Relaxed point defects in Nb2Hf7N9 (I4mm)

Each is one defect in a periodic cell, named by the atoms that it adds and removes. Nearby atoms may have rearranged, and its site needn't be the most stable one. Unless it was free, the lattice is the bulk crystal's, which may come from another functional.

One N vacancy (Hf21N26Nb6), relaxed in r2SCAN:
53
Lattice="-9.5495 0 0 0 -9.5495 0 4.7747 4.7747 6.7799" pbc="T T T"
Nb -8.066 -8.066 0.01
Nb -1.483 -8.066 0.01
Hf -4.775 -7.879 0.003
N -6.431 -6.431 0.012
N -3.119 -6.431 0.012
N 0 -6.303 0.015
Hf -7.879 -4.775 0.003
Nb -4.775 -4.775 0.007
Hf -1.671 -4.775 0.003
N 0 -3.246 0.015
N -6.431 -3.119 0.012
N -3.119 -3.119 0.012
Hf -4.775 -1.671 0.003
Nb -8.066 -1.483 0.01
Nb -1.483 -1.483 0.01
N -6.303 0 0.015
N -3.246 0 0.015
Nb 0 0 2.101
Hf 0 -6.456 2.202
Hf -6.333 -6.333 2.209
Hf -3.216 -6.333 2.209
Hf -6.333 -3.216 2.209
Hf -3.216 -3.216 2.209
Hf 0 -3.094 2.202
Hf -6.456 0 2.202
Hf -3.094 0 2.202
N -1.557 -4.775 2.285
N 1.557 -4.775 2.285
N -4.775 -1.557 2.285
N -1.619 -1.619 2.305
N 1.619 -1.619 2.305
N -4.775 1.557 2.285
N -1.619 1.619 2.305
N 1.619 1.619 2.305
N -4.775 -4.775 2.356
N 0 0 4.436
N -6.389 -6.389 4.47
N -3.16 -6.389 4.47
N 0 -6.34 4.5
N -6.389 -3.16 4.47
N -3.16 -3.16 4.47
N 0 -3.209 4.5
N -6.34 0 4.5
N -3.209 0 4.5
Hf -1.654 -4.775 4.597
Hf 1.654 -4.775 4.597
Hf -4.775 -1.654 4.597
Hf -1.56 -1.56 4.586
Hf 1.56 -1.56 4.586
Hf -1.56 1.56 4.586
Hf 1.56 1.56 4.586
Hf -4.775 1.654 4.597
Hf -4.775 -4.775 4.658
